Relaxed point defects in AlP (F-43m)

Each is one defect in a periodic cell, named by the atoms that it adds and removes. Nearby atoms may have rearranged, and its site needn't be the most stable one. Unless it was free, the lattice is the bulk crystal's, which may come from another functional.

One interstitial H atom (Al27HP27, charge +1), loosely relaxed in r2SCAN:
55
Lattice="-8.2192 0 8.2192 0 8.2192 8.2192 -8.2192 8.2192 0" pbc="T T T"
Al -5.469 2.743 2.738
Al -8.198 5.471 2.736
Al -5.35 8.111 2.768
Al -0.272 3.013 2.987
P -4.083 4.108 4.102
P -6.822 6.843 4.1
P -9.6 9.565 4.125
Al -5.468 0.006 5.469
Al -8.199 2.74 5.472
Al -10.939 5.475 5.464
Al -5.452 5.473 5.476
Al -8.174 8.214 5.48
Al -5.465 10.935 5.482
Al -10.948 10.965 5.492
P -6.823 4.104 6.843
P -9.558 6.844 6.825
P -4.091 6.847 6.848
P -12.285 9.572 6.825
P -6.835 9.593 6.85
P -9.573 12.337 6.858
Al -8.175 5.495 8.197
Al -10.91 8.213 8.204
Al -5.465 8.214 8.21
Al -0.058 8.198 8.21
Al -2.76 10.943 8.199
Al -13.596 10.991 8.153
Al -8.202 10.961 8.222
Al -10.949 13.7 8.226
P -9.598 4.133 9.534
P -14.838 9.424 9.459
P -12.265 6.811 9.552
P -6.838 6.86 9.583
P -9.569 9.59 9.583
P -4.111 9.595 9.582
P -12.312 12.333 9.602
P -6.831 12.333 9.584
P -9.59 15.07 9.611
H -15.286 10.284 10.471
Al -5.471 5.497 10.943
Al -2.762 8.218 10.946
Al -10.938 5.482 10.963
Al -8.202 8.226 10.957
Al -10.93 10.955 10.953
P -9.568 6.855 12.329
P -12.304 9.59 12.321
P -6.833 9.595 12.326
P -9.567 12.328 12.323
P -12.324 15.066 12.328
P -15.046 12.372 12.367
Al -10.944 8.214 13.7
Al -16.431 13.739 13.743
P -12.322 12.332 15.046
P -9.581 9.602 15.064
P -15.047 15.102 15.098
Al -13.684 13.684 16.431

One interstitial H atom (Al27HP27, charge -1), loosely relaxed in r2SCAN:
55
Lattice="-8.2192 0 8.2192 0 8.2192 8.2192 -8.2192 8.2192 0" pbc="T T T"
Al -0.019 0.034 0.016
Al -2.761 2.762 0.025
Al -5.506 5.502 0.034
Al -2.742 0.052 2.744
Al -8.222 5.497 2.748
Al -5.497 2.753 2.754
Al -0.027 2.758 2.76
Al -2.754 5.496 2.754
Al -5.491 8.238 2.759
P -4.122 4.123 4.124
P -6.862 6.869 4.123
P -9.596 9.609 4.133
Al -5.503 0.048 5.508
Al -8.227 2.765 5.484
Al -2.753 2.751 5.499
Al -5.492 5.492 5.494
Al -0.035 5.5 5.509
Al -8.256 8.203 5.524
Al -2.759 8.237 5.488
P -9.659 6.781 6.799
P -6.864 4.13 6.864
P -4.122 6.869 6.861
P -12.337 9.605 6.876
P -6.848 9.582 6.857
P -9.599 12.339 6.873
Al -5.484 2.763 8.226
Al -8.225 5.528 8.243
Al -2.747 5.496 8.221
Al -10.943 8.192 8.202
Al -8.225 10.933 8.228
Al -5.521 8.193 8.267
P -9.604 4.131 9.604
P -12.346 6.873 9.606
P -15.078 9.62 9.606
P -9.59 9.565 9.598
P -4.131 9.609 9.596
P -12.301 12.323 9.553
P -6.871 12.341 9.6
P -9.601 15.095 9.601
P -6.779 6.766 9.684
Al -8.192 8.187 10.946
Al -10.98 10.983 10.98
Al -13.505 13.528 11.192
P -9.605 6.871 12.345
P -12.34 9.596 12.337
P -6.872 9.606 12.34
P -9.562 12.331 12.307
P -12.335 15.212 12.349
P -15.154 12.328 12.383
H -12.381 12.532 12.353
Al -11.151 13.569 13.546
Al -13.675 11.024 13.674
P -9.61 9.623 15.075
P -12.378 12.336 15.145
P -15.091 15.099 15.09

One interstitial H atom (Al64HP64, atomic moments summing to 0.4 μB), loosely relaxed in r2SCAN:
129
Lattice="-10.9589 0 10.9589 0 10.9589 10.9589 -10.9589 10.9589 0" pbc="T T T"
Al -0.004 0.004 0.003
Al -5.478 5.478 0.01
Al -8.222 8.223 0.013
Al -2.736 0.004 2.736
Al -5.479 2.74 2.739
Al -0.001 2.743 2.74
Al -8.22 5.481 2.741
Al -10.957 8.222 2.739
Al -5.48 8.222 2.742
P -4.109 4.108 4.11
P -6.849 6.849 4.111
P -9.588 9.592 4.11
P -12.328 12.329 4.109
Al -5.457 0.017 5.457
Al -8.217 2.739 5.482
Al -10.958 5.48 5.479
Al -5.479 5.479 5.479
Al -0.011 5.477 5.478
Al -13.681 8.224 5.473
Al -8.218 8.222 5.479
Al -2.742 8.222 5.48
Al -10.955 10.964 5.481
Al -13.698 13.698 5.48
P -6.85 4.109 6.85
P -4.111 6.849 6.849
P -9.588 6.851 6.849
P -12.324 9.595 6.849
P -6.849 9.592 6.849
P -9.588 12.335 6.848
P -15.066 12.326 6.852
P -12.333 15.065 6.852
Al -8.241 0.015 8.242
Al -10.958 2.74 8.219
Al -5.482 2.739 8.217
Al -13.684 5.476 8.223
Al -8.22 5.481 8.22
Al -2.741 5.48 8.22
Al -10.956 8.223 8.219
Al -5.48 8.222 8.218
Al -0.013 8.222 8.223
Al -13.704 10.948 8.226
Al -8.218 10.966 8.218
Al -10.961 13.697 8.224
P -9.589 4.109 9.59
P -12.325 6.852 9.59
P -6.849 6.851 9.588
P -15.082 9.572 9.575
P -9.588 9.595 9.588
P -4.111 9.592 9.588
P -17.806 12.325 9.592
P -12.334 12.324 9.59
P -6.849 12.335 9.588
P -15.07 15.065 9.588
P -9.593 15.064 9.593
P -12.332 17.807 9.593
Al -13.7 2.744 10.96
Al -8.219 2.739 10.958
Al -10.959 5.483 10.959
Al -5.479 5.48 10.958
Al -13.704 8.22 10.955
Al -8.219 8.223 10.956
Al -2.74 8.222 10.956
Al -16.433 10.946 10.953
Al -10.961 10.961 10.962
Al -5.482 10.964 10.955
Al -13.699 13.696 10.96
Al -8.223 13.698 10.961
Al -10.959 16.436 10.959
P -12.329 4.113 12.328
P -15.069 6.851 12.332
P -9.589 6.852 12.325
P -17.809 9.594 12.333
P -12.328 9.586 12.33
P -6.85 9.594 12.325
P -20.55 12.331 12.329
P -15.069 12.321 12.323
P -9.588 12.324 12.334
P -4.11 12.329 12.328
P -17.807 15.063 12.324
P -12.327 15.065 12.328
P -6.851 15.066 12.333
P -15.063 17.808 12.323
P -9.593 17.808 12.331
P -12.329 20.55 12.328
Al -13.699 5.483 13.699
Al -8.223 5.475 13.683
Al -10.954 8.22 13.705
Al -5.473 8.224 13.681
Al -8.226 10.948 13.705
Al -19.178 10.965 13.701
Al -13.695 10.961 13.697
Al -16.434 13.696 13.696
Al -10.959 13.696 13.699
Al -13.697 16.435 13.698
P -17.799 17.801 15.034
P -12.332 6.85 15.07
P -15.068 9.593 15.068
P -9.576 9.572 15.083
P -17.808 12.333 15.069
P -12.322 12.322 15.07
P -6.852 12.326 15.066
P -20.549 15.074 15.067
P -15.062 15.061 15.063
P -9.588 15.066 15.07
P -12.323 17.808 15.063
P -15.062 20.545 15.062
Al -10.952 10.946 16.434
Al -16.438 10.963 16.438
Al -19.176 13.706 16.439
Al -13.696 13.696 16.434
Al -16.438 16.451 16.437
Al -19.153 19.141 16.457
P -12.332 9.593 17.81
P -15.069 12.333 17.809
P -9.591 12.325 17.807
P -17.808 15.074 17.808
P -12.324 15.064 17.807
P -20.574 17.805 17.813
P -15.034 17.802 17.799
H -17.77 18.43 17.759
P -17.808 20.598 17.807
Al -13.702 10.964 19.177
Al -16.44 13.706 19.175
Al -19.179 16.451 19.178
Al -16.457 19.143 19.153
P -12.33 12.332 20.548
P -15.067 15.073 20.548
P -17.814 17.806 20.573
P -20.554 20.544 20.554

One interstitial Na atom (Al27NaP27, charge +1), loosely relaxed in r2SCAN:
55
Lattice="-8.2192 0 8.2192 0 8.2192 8.2192 -8.2192 8.2192 0" pbc="T T T"
Al -0.016 2.716 2.72
Al -2.751 5.464 2.73
Al -5.497 8.197 2.719
P -4.122 4.1 4.096
P -6.858 6.836 4.099
P -9.604 9.581 4.098
Al -8.23 8.207 5.437
Al -2.753 2.73 5.465
Al -5.488 5.464 5.466
Al -0.014 5.471 5.476
Al -2.743 8.199 5.476
Al -10.862 5.57 5.576
Al -5.589 10.843 5.569
P -6.858 4.098 6.834
P -4.12 6.835 6.836
P -12.339 9.58 6.832
P -9.603 12.318 6.833
P -9.547 6.89 6.891
P -6.907 9.531 6.883
Al -5.497 2.716 8.2
Al -8.23 5.431 8.206
Al -2.743 5.47 8.202
Al -11 8.207 8.208
Al -5.46 8.207 8.204
Al -0.009 8.202 8.21
Al -2.741 10.934 8.213
Al -8.231 10.973 8.206
Al -5.498 13.69 8.214
P -6.916 6.894 9.52
P -9.555 9.532 9.53
P -9.602 4.098 9.579
P -12.338 6.835 9.578
P -15.079 9.577 9.576
P -4.122 9.579 9.579
P -12.343 12.317 9.567
P -6.859 12.314 9.579
P -9.6 15.055 9.576
Al -5.599 5.576 10.838
Al -10.869 10.844 10.848
Al -2.741 8.21 10.938
Al -5.488 10.947 10.948
Al -8.223 13.691 10.939
Al -8.233 8.207 10.977
P -9.601 6.835 12.318
P -12.34 9.567 12.316
P -6.858 9.579 12.315
P -15.089 12.317 12.314
Na -12.342 12.323 12.316
P -9.589 12.318 12.318
P -12.338 15.069 12.316
Al -5.498 8.209 13.693
Al -8.225 10.935 13.695
P -9.597 9.573 15.059
P -12.338 12.315 15.068
P -15.079 15.057 15.058

One interstitial N atom (Al27NP27, charge -3), relaxed in r2SCAN:
55
Lattice="-8.2192 0 8.2192 0 8.2192 8.2192 -8.2192 8.2192 0" pbc="T T T"
Al -2.718 2.726 0.026
Al -5.463 5.458 0.064
Al -8.202 8.195 0.071
Al -5.455 2.757 2.767
Al -8.203 5.445 2.759
Al -2.754 5.456 2.773
Al -10.893 8.195 2.762
Al -5.451 8.197 2.762
Al -8.194 10.896 2.769
P -6.825 6.821 4.138
P -9.577 9.577 4.148
P -4.071 4.072 4.152
Al -8.196 2.756 5.508
Al -5.447 5.443 5.517
Al -10.899 5.458 5.5
Al -8.201 8.198 5.513
Al -2.758 8.193 5.513
Al -5.459 10.897 5.504
Al -10.937 10.922 5.603
P -12.384 9.481 6.797
P -9.501 12.36 6.815
P -6.812 4.071 6.892
P -9.577 6.835 6.888
P -4.07 6.81 6.894
P -6.836 9.577 6.888
Al -8.19 5.455 8.21
Al -5.45 8.194 8.206
Al -10.933 8.286 8.249
Al -13.579 10.921 8.246
Al -10.934 13.57 8.248
Al -8.29 10.92 8.253
P -6.818 6.83 9.442
P -9.561 4.094 9.622
P -12.294 6.836 9.605
P -15.035 9.577 9.606
P -4.085 9.571 9.616
P -6.839 12.292 9.602
P -9.581 15.03 9.601
P -9.481 9.476 9.703
P -12.367 12.36 9.682
Al -10.93 10.921 10.892
Al -5.728 5.729 11.255
Al -7.918 7.92 11.265
P -12.294 9.577 12.346
P -9.58 12.293 12.343
P -12.134 15.052 12.346
P -9.739 6.829 12.365
N -6.825 6.816 12.359
P -6.826 9.744 12.356
P -15.047 12.137 12.354
Al -5.734 7.925 13.45
Al -7.927 5.728 13.457
P -9.567 9.571 15.097
P -12.313 12.316 15.088
P -15.056 15.052 15.27

One interstitial N atom (Al27NP27, charge -1), loosely relaxed in r2SCAN:
55
Lattice="-8.2192 0 8.2192 0 8.2192 8.2192 -8.2192 8.2192 0" pbc="T T T"
Al -2.624 0.093 2.699
Al -5.491 2.723 2.769
Al -2.747 5.464 2.762
Al -5.496 8.197 2.763
Al -8.204 10.958 2.762
P -4.12 4.095 4.137
P -6.854 6.824 4.14
P -9.545 9.626 4.147
Al -8.208 2.701 5.511
Al -10.792 5.413 5.474
Al -5.486 5.455 5.522
Al -8.211 8.207 5.511
Al -2.751 8.196 5.511
Al -11.001 10.903 5.508
Al -5.491 10.959 5.495
Al -8.278 13.646 5.539
P -12.395 9.46 6.786
P -6.842 4.068 6.885
P -9.538 6.82 6.904
P -4.117 6.831 6.894
P -6.839 9.583 6.885
P -9.669 12.283 6.907
Al -10.98 2.767 8.213
Al -10.982 8.176 8.208
Al -13.674 10.88 8.227
Al -8.245 10.931 8.244
Al -5.498 13.693 8.209
Al -8.173 5.458 8.273
Al -5.479 8.203 8.265
Al -11.034 13.645 8.318
Al -8.277 16.41 8.284
P -9.59 4.103 9.609
P -12.348 6.826 9.605
P -6.839 6.849 9.626
P -15.09 9.56 9.609
P -9.638 9.565 9.591
P -4.105 9.612 9.6
P -6.84 12.301 9.592
P -9.59 15.025 9.618
P -12.446 12.298 9.654
Al -8.24 8.213 10.965
Al -11.004 10.953 10.961
Al -8.205 13.66 10.977
Al -13.772 13.827 11.202
P -11.848 14.835 12.044
P -6.897 9.605 12.33
P -9.518 12.231 12.327
P -9.6 6.832 12.355
P -12.346 9.566 12.359
P -15.126 12.294 12.382
N -13.452 14.999 12.635
Al -5.711 8.115 13.709
P -12.315 12.369 15.034
P -9.61 9.58 15.102
P -15.203 15.029 15.172

One interstitial N atom (Al27NP27, charge +1), loosely relaxed in r2SCAN:
55
Lattice="-8.2192 0 8.2192 0 8.2192 8.2192 -8.2192 8.2192 0" pbc="T T T"
Al -5.504 5.509 0.009
Al -0.213 0.132 0.142
Al -0.207 2.645 2.621
Al -5.473 2.746 2.747
Al -2.688 5.446 2.776
Al -5.231 8 2.879
P -4.096 4.112 4.121
P -6.834 6.839 4.107
P -9.636 9.546 4.111
Al -5.539 10.967 5.441
Al -8.21 2.734 5.484
Al -5.477 5.46 5.49
Al -13.713 8.239 5.515
Al -8.212 8.223 5.464
Al -2.728 8.187 5.493
Al -10.901 10.978 5.46
P -9.56 6.825 6.818
P -4.116 6.845 6.85
P -12.213 9.56 6.8
P -6.855 9.586 6.834
P -6.828 4.08 6.871
P -9.555 12.347 6.856
Al -5.213 2.863 8.07
Al -8.207 5.472 8.217
Al -2.713 5.497 8.208
Al -10.871 8.204 8.214
Al -5.489 8.22 8.213
Al -8.192 10.965 8.219
Al -2.831 10.996 8.185
P -9.647 4.134 9.527
P -14.36 9.492 9.547
P -12.213 6.779 9.558
P -6.851 6.845 9.58
N -15.97 9.639 9.596
P -9.55 9.594 9.593
P -4.132 9.594 9.583
P -6.84 12.342 9.6
P -12.257 12.373 9.631
P -9.647 15.055 9.644
Al -5.522 5.456 10.958
Al -8.191 8.22 10.965
Al -2.823 8.197 10.988
Al -10.895 10.962 10.962
Al -8.216 13.695 10.955
P -15.153 12.255 12.23
P -9.559 6.856 12.34
P -6.838 9.601 12.341
P -9.571 12.344 12.35
P -12.282 9.625 12.351
P -12.401 15.046 12.353
Al -16.407 13.721 13.719
Al -10.983 13.701 13.692
P -9.659 9.64 15.041
P -12.41 12.361 15.025
P -15.109 15.211 15.201

One interstitial N atom (Al27NP27, charge +3), loosely relaxed in r2SCAN:
55
Lattice="-8.2192 0 8.2192 0 8.2192 8.2192 -8.2192 8.2192 0" pbc="T T T"
Al -2.385 0.314 2.381
Al -5.492 2.774 2.729
Al -2.741 5.425 2.745
Al -5.466 8.13 2.757
P -4.11 4.061 4.112
P -6.849 6.771 4.11
P -9.552 9.564 4.169
Al -2.73 2.77 5.494
Al -5.478 5.425 5.481
Al -8.211 8.085 5.499
Al -2.752 8.133 5.471
Al -5.501 10.804 5.499
Al -8.236 13.631 5.47
Al -5.828 0.317 5.834
P -9.676 6.729 6.767
P -6.847 4.051 6.852
P -4.107 6.772 6.851
P -6.875 9.471 6.872
P -12.271 9.574 6.9
P -9.564 12.28 6.877
Al -8.219 5.421 8.221
Al -10.945 8.088 8.234
Al -5.498 8.088 8.21
Al -8.225 10.86 8.22
Al -10.971 13.632 8.203
Al -5.471 13.633 8.241
Al -8.214 16.376 8.221
Al -13.736 10.955 8.287
P -4.173 9.572 9.548
P -9.59 4.052 9.593
P -12.333 6.771 9.593
P -15.058 9.504 9.606
P -9.569 9.468 9.571
P -12.271 12.246 9.617
P -6.881 12.278 9.561
P -9.575 14.986 9.575
P -6.772 6.73 9.671
Al -8.23 8.089 10.947
Al -10.941 10.805 10.943
Al -16.379 10.954 10.926
Al -8.2 13.634 10.97
Al -13.606 13.532 11.055
P -9.591 6.772 12.336
P -12.329 9.502 12.332
P -6.889 9.571 12.269
P -9.608 12.244 12.269
N -12.324 14.433 12.321
P -15.045 12.245 12.388
P -12.298 16.012 12.355
Al -11.056 13.528 13.599
Al -8.276 10.953 13.739
P -12.392 12.246 15.049
P -9.596 9.504 15.061
P -15.076 14.987 15.078
Al -10.919 10.954 16.38

One interstitial N atom (Al27NP27, charge -2, atomic moments summing to 0.6 μB), loosely relaxed in r2SCAN:
55
Lattice="-8.2192 0 8.2192 0 8.2192 8.2192 -8.2192 8.2192 0" pbc="T T T"
Al -2.718 2.725 0.027
Al -5.455 5.457 0.047
Al -8.21 8.197 0.052
Al -5.445 2.775 2.76
Al -8.203 5.454 2.761
Al -2.73 5.457 2.764
Al -10.919 8.196 2.753
Al -5.453 8.188 2.766
Al -8.209 10.872 2.757
P -4.067 4.096 4.142
P -6.825 6.819 4.137
P -9.583 9.555 4.144
Al -8.205 2.775 5.516
Al -10.925 5.459 5.508
Al -5.448 5.453 5.514
Al -8.198 8.188 5.509
Al -2.732 8.194 5.52
Al -5.443 10.871 5.52
Al -10.941 10.926 5.568
P -12.374 9.502 6.807
P -9.511 12.349 6.825
P -6.82 4.095 6.893
P -9.576 6.832 6.881
P -4.071 6.82 6.887
P -6.833 9.557 6.892
Al -8.2 5.456 8.226
Al -5.442 8.194 8.223
Al -10.935 8.268 8.248
Al -13.615 10.925 8.241
Al -10.934 13.6 8.249
Al -8.255 10.925 8.257
P -6.815 6.826 9.489
P -9.558 4.085 9.623
P -12.297 6.832 9.61
P -15.039 9.558 9.603
P -4.088 9.578 9.614
P -6.831 12.314 9.602
P -9.578 15.041 9.608
P -9.491 9.495 9.692
P -12.358 12.349 9.67
Al -10.926 10.925 10.926
Al -5.706 5.624 11.226
Al -7.935 7.992 11.237
P -12.195 15.05 12.342
P -9.678 6.825 12.368
N -6.824 6.844 12.358
P -12.288 9.556 12.35
P -6.826 9.773 12.357
P -15.045 12.1 12.357
P -9.584 12.317 12.353
Al -7.947 5.624 13.487
Al -5.716 7.996 13.477
P -9.566 9.578 15.098
P -12.315 12.307 15.089
P -15.058 15.049 15.222

One interstitial N atom (Al27NP27, atomic moments summing to 0.5 μB), loosely relaxed in r2SCAN:
55
Lattice="-8.2192 0 8.2192 0 8.2192 8.2192 -8.2192 8.2192 0" pbc="T T T"
Al -8.21 8.211 0.025
Al -2.562 0.092 2.616
Al -8.174 5.442 2.764
Al -2.766 5.457 2.761
Al -5.484 8.199 2.771
Al -8.234 10.941 2.759
P -4.131 4.082 4.132
P -6.843 6.829 4.148
P -9.566 9.6 4.153
Al -8.176 2.682 5.531
Al -5.476 5.456 5.52
Al -8.208 8.2 5.51
Al -2.754 8.204 5.514
Al -11.022 10.895 5.507
Al -5.501 10.948 5.497
Al -8.322 13.642 5.542
Al -10.738 5.33 5.569
P -12.424 9.47 6.791
P -6.834 4.085 6.897
P -9.546 6.837 6.915
P -4.118 6.837 6.894
P -6.856 9.584 6.884
P -9.693 12.278 6.91
Al -11.01 8.188 8.21
Al -5.496 8.199 8.248
Al -8.263 10.932 8.242
Al -2.762 10.958 8.222
Al -5.496 13.68 8.222
Al -8.206 5.447 8.269
Al -13.676 10.935 8.266
Al -11.011 13.681 8.307
P -9.61 4.092 9.611
P -12.356 6.825 9.604
P -6.904 6.871 9.602
P -15.067 9.578 9.624
P -9.677 9.59 9.59
P -4.115 9.58 9.599
P -6.848 12.287 9.587
P -9.517 15.028 9.576
P -12.42 12.41 9.742
Al -8.296 8.227 10.958
Al -5.492 10.931 10.981
Al -10.996 10.975 10.999
Al -5.7 5.592 11.163
P -11.721 14.901 12.18
P -6.9 9.58 12.311
P -9.482 12.228 12.343
P -9.626 6.831 12.352
P -12.343 9.579 12.364
P -15.171 12.276 12.399
N -13.348 14.995 12.49
Al -5.703 8.076 13.642
P -9.598 9.576 15.103
P -12.327 12.34 15.051
P -15.168 15.004 15.127

One interstitial N atom (Al27NP27, charge +2, atomic moments summing to 0.5 μB), loosely relaxed in r2SCAN:
55
Lattice="-8.2192 0 8.2192 0 8.2192 8.2192 -8.2192 8.2192 0" pbc="T T T"
Al -0.196 0.109 0.114
Al -5.48 2.741 2.74
Al -0.189 2.652 2.655
Al -2.687 5.438 2.784
Al -5.188 7.948 2.982
P -4.101 4.103 4.116
P -6.852 6.83 4.122
P -9.632 9.532 4.104
Al -10.894 10.98 5.449
Al -5.507 0.016 5.496
Al -5.47 5.456 5.485
Al -8.22 8.224 5.484
Al -2.716 8.17 5.509
Al -5.55 10.976 5.464
P -9.576 6.827 6.826
P -12.227 9.554 6.794
P -6.859 9.585 6.841
P -6.852 4.092 6.855
P -4.122 6.841 6.853
P -9.559 12.339 6.857
Al -5.179 2.939 7.984
Al -8.214 5.485 8.219
Al -2.708 5.5 8.196
Al -10.871 8.216 8.217
Al -5.494 8.22 8.215
Al -8.196 10.962 8.223
Al -2.848 10.996 8.188
Al -5.526 13.72 8.225
P -9.641 4.119 9.522
P -14.285 9.495 9.533
P -12.243 6.798 9.552
P -6.856 6.847 9.577
N -15.887 9.617 9.605
P -9.554 9.593 9.596
P -4.138 9.592 9.582
P -6.847 12.338 9.6
P -12.271 12.364 9.638
P -9.641 15.063 9.649
Al -5.535 5.467 10.959
Al -8.192 8.219 10.962
Al -2.835 8.198 10.984
Al -10.882 10.964 10.96
Al -8.218 13.686 10.951
P -15.147 12.259 12.24
P -9.567 6.859 12.333
P -6.845 9.602 12.334
P -9.58 12.354 12.347
P -12.282 9.645 12.363
P -12.402 15.044 12.35
Al -8.216 10.956 13.679
Al -16.425 13.715 13.712
Al -10.99 13.705 13.695
P -9.655 9.66 15.048
P -12.412 12.37 15.032
P -15.111 15.202 15.183

One interstitial C atom (Al27CP27, charge +2), loosely relaxed in r2SCAN:
55
Lattice="-8.2192 0 8.2192 0 8.2192 8.2192 -8.2192 8.2192 0" pbc="T T T"
Al -0.149 2.682 2.705
Al -2.702 5.434 2.769
Al -5.176 7.899 3.063
P -4.126 4.107 4.105
P -6.89 6.828 4.137
P -9.635 9.543 4.106
Al -2.705 2.755 5.438
Al -5.483 5.473 5.478
Al -8.244 8.233 5.5
Al -2.7 8.177 5.523
Al -5.546 10.972 5.486
Al -8.215 13.694 5.481
P -6.884 4.132 6.83
P -9.605 6.839 6.836
P -12.28 9.564 6.788
P -9.586 12.33 6.845
P -4.126 6.848 6.851
P -6.871 9.585 6.851
Al -5.166 3.042 7.91
Al -8.234 5.503 8.226
Al -2.703 5.511 8.194
Al -10.918 8.222 8.215
Al -5.497 8.225 8.219
Al -8.228 10.955 8.219
Al -2.821 10.979 8.201
Al -5.539 13.692 8.212
Al -0.123 8.253 8.275
P -9.626 4.11 9.535
P -12.291 6.801 9.558
P -6.866 6.858 9.579
C -15.71 9.58 9.627
P -14.084 9.564 9.567
P -9.589 9.588 9.593
P -4.136 9.591 9.584
P -6.868 12.325 9.59
P -12.283 12.383 9.628
P -9.623 15.068 9.637
Al -5.495 10.954 10.95
Al -8.23 13.674 10.946
Al -5.538 5.484 10.962
Al -8.221 8.216 10.959
Al -2.816 8.203 10.972
Al -10.902 10.967 10.959
P -9.585 6.848 12.33
P -6.864 9.597 12.32
P -15.127 12.274 12.265
P -9.595 12.352 12.346
P -12.39 15.054 12.342
P -12.285 9.637 12.378
Al -5.53 8.218 13.693
Al -8.223 10.954 13.67
Al -10.998 13.705 13.697
P -12.39 12.352 15.047
P -9.618 9.649 15.068
P -15.116 15.132 15.124

One interstitial C atom (Al27CP27, charge +4), loosely relaxed in r2SCAN:
55
Lattice="-8.2192 0 8.2192 0 8.2192 8.2192 -8.2192 8.2192 0" pbc="T T T"
Al -0.075 0.068 0.082
Al -2.56 2.58 0.141
Al -5.586 5.589 0.078
Al -2.553 0.171 2.553
Al -0.132 2.585 2.565
Al -5.479 2.766 2.765
Al -8.169 5.458 2.75
Al -2.767 5.49 2.769
Al -5.467 8.169 2.752
P -4.098 4.104 4.103
P -6.828 6.823 4.108
P -9.563 9.592 4.155
Al -8.17 2.73 5.468
Al -2.76 2.763 5.482
Al -10.691 5.481 5.497
Al -5.465 5.454 5.471
Al -8.173 8.162 5.473
Al -2.743 8.17 5.472
Al -5.505 10.681 5.51
Al -5.59 0.087 5.593
Al -0.076 5.589 5.588
P -6.828 4.089 6.834
P -4.101 6.823 6.832
P -12.295 9.57 6.838
P -9.57 12.303 6.838
P -9.544 6.886 6.896
P -6.896 9.528 6.902
Al -5.462 2.727 8.175
Al -8.167 5.465 8.17
Al -2.741 5.459 8.173
Al -10.953 8.233 8.245
Al -5.467 8.161 8.177
Al -8.237 10.949 8.242
P -6.894 6.887 9.545
P -12.289 12.283 9.537
P -9.58 4.171 9.581
P -12.309 6.844 9.581
P -15.015 9.598 9.608
P -9.601 9.599 9.603
P -4.155 9.594 9.566
P -6.836 12.304 9.576
P -9.607 15.007 9.614
Al -5.491 5.48 10.687
Al -8.241 8.235 10.955
Al -10.96 10.946 10.966
P -9.578 6.844 12.308
P -12.305 9.542 12.31
P -6.836 9.574 12.297
P -9.537 12.286 12.298
P -12.534 14.761 12.536
P -14.769 12.528 12.565
C -13.309 13.324 13.294
P -12.573 12.54 14.761
P -9.603 9.6 15.021
P -15.16 15.16 15.163

One interstitial C atom (Al27CP27), loosely relaxed in r2SCAN:
55
Lattice="-8.2192 0 8.2192 0 8.2192 8.2192 -8.2192 8.2192 0" pbc="T T T"
Al -8.218 8.223 0.157
Al -5.69 8.19 2.644
Al -8.274 10.747 2.744
P -4.134 4.128 4.068
P -6.942 6.84 4.098
P -9.679 9.524 4.134
Al -2.715 2.768 5.405
Al -5.491 5.502 5.432
Al -5.558 10.975 5.435
Al -8.297 8.192 5.508
P -12.216 9.52 6.687
P -6.821 4.099 6.833
P -4.131 6.894 6.784
P -6.891 9.58 6.824
P -9.602 12.355 6.817
P -9.614 6.774 6.87
Al -5.05 2.916 7.905
Al -2.691 5.576 8.146
Al -8.222 5.421 8.245
Al -10.969 8.192 8.203
Al -5.508 8.219 8.191
Al -2.769 10.945 8.209
Al -8.253 10.958 8.187
Al -5.52 13.69 8.18
P -12.215 12.487 9.525
P -9.595 4.041 9.601
P -6.867 6.84 9.563
P -12.411 6.875 9.556
P -9.615 9.586 9.561
P -4.147 9.577 9.579
P -6.886 12.328 9.563
P -9.636 15.065 9.605
C -15.603 9.27 9.84
P -14.36 10.429 9.774
Al -5.553 5.41 10.929
Al -10.98 5.482 10.918
Al -8.244 8.207 10.928
Al -10.974 10.99 10.897
Al -5.511 10.958 10.933
Al -8.284 13.661 10.939
Al -2.82 8.174 10.966
P -12.433 9.627 12.209
P -9.629 6.87 12.302
P -6.872 9.578 12.299
P -15.19 12.312 12.322
P -9.616 12.297 12.342
P -12.405 15.004 12.311
Al -10.989 8.264 13.639
Al -8.24 5.518 13.704
Al -5.519 8.189 13.662
Al -8.217 10.93 13.7
Al -11.01 13.668 13.692
P -9.58 9.582 15.091
P -12.378 12.297 15.051
P -15.106 15.127 15.103

One interstitial C atom (Al27CP27, charge -2), loosely relaxed in r2SCAN:
55
Lattice="-8.2192 0 8.2192 0 8.2192 8.2192 -8.2192 8.2192 0" pbc="T T T"
Al -0.271 0.335 0.263
Al -2.841 0.015 2.841
P -6.808 6.829 4.021
P -4.076 4.067 4.082
P -9.574 9.582 4.096
Al -5.425 5.477 5.421
Al -8.178 8.182 5.415
Al -10.946 10.897 5.499
P -6.805 4.117 6.801
P -9.56 6.822 6.791
P -4.03 6.831 6.804
P -12.371 9.497 6.809
P -6.788 9.54 6.783
P -9.505 12.271 6.769
P -7.763 14.838 7.793
Al -10.761 13.731 8.144
Al -8.185 5.471 8.183
Al -10.95 8.182 8.182
Al -5.421 8.184 8.177
Al -8.165 10.91 8.168
Al -13.646 10.962 8.175
P -12.344 6.791 9.494
P -9.535 9.533 9.541
P -12.229 12.33 9.493
P -6.752 12.255 9.505
P -9.566 4.115 9.567
P -6.796 6.821 9.558
P -4.097 9.579 9.572
P -15.026 9.704 9.624
P -9.742 15.139 9.734
Al -8.133 13.735 10.731
Al -10.936 5.483 10.945
Al -13.668 8.195 10.866
Al -10.892 10.941 10.891
Al -13.626 13.635 10.905
Al -8.178 8.182 10.958
Al -5.487 10.894 10.953
Al -16.416 10.995 10.98
P -9.489 12.334 12.213
P -12.255 9.544 12.251
P -15.003 12.294 12.282
P -12.341 15.012 12.341
P -9.487 6.79 12.355
P -6.802 9.497 12.378
Al -13.623 10.915 13.624
Al -8.177 10.964 13.638
Al -10.899 13.632 13.617
Al -10.871 8.197 13.666
Al -16.157 13.748 13.784
Al -13.791 16.153 13.802
C -14.674 14.701 14.694
P -9.627 9.705 15.02
P -12.27 12.288 14.998
Al -13.757 13.74 16.166
Al -10.977 10.991 16.419
